Relaxed surfaces of Mo2Ga2C (P63/mmc)

Miller indices refer to the conventional cell with roughly a = 3.0 Å, c = 18.1 Å. A slab's termination, or an adsorbate's site, needn't be the most stable one. Unless it was free, the lattice is the bulk crystal's, which may come from another functional.

A (0001) slab with C added as an adsorbate (C9Ga16Mo16), relaxed in r2SCAN with the first 20 atoms held:
41
Lattice="6.0967 0 0 -3.0484 5.2799 0 0 0 30.0864" pbc="T T F"
Ga 0 1.76 6.01
Ga 3.048 1.76 6.01
Ga -1.524 4.4 6.01
Ga 1.524 4.4 6.01
Mo 1.524 0.88 8.136
Mo 4.573 0.88 8.136
Mo 0 3.52 8.136
Mo 3.048 3.52 8.136
C 0 0 9.309
C 3.048 0 9.309
C -1.524 2.64 9.309
C 1.524 2.64 9.309
Mo 0 1.76 10.475
Mo 3.048 1.76 10.475
Mo -1.524 4.4 10.475
Mo 1.524 4.4 10.475
Ga 1.524 0.88 12.566
Ga 4.573 0.88 12.566
Ga 0 3.52 12.566
Ga 3.048 3.52 12.566
Ga 1.534 0.886 15.023
Ga 4.563 0.886 15.023
Ga 0 3.52 15.009
Ga 3.048 3.509 15.023
Mo 0 1.77 17.103
Mo 3.048 1.76 17.139
Mo -1.515 4.395 17.103
Mo 1.515 4.395 17.103
C 0 0 18.25
C -1.493 2.658 18.297
C 1.493 2.658 18.297
C 0 5.244 18.297
Mo 1.52 0.878 19.431
Mo 4.577 0.878 19.431
Mo 3.048 3.525 19.431
Mo 0 3.52 19.537
Ga 3.048 1.76 21.348
Ga 0 1.571 21.671
Ga -1.688 4.495 21.671
Ga 1.688 4.495 21.671
C 0 3.52 21.875
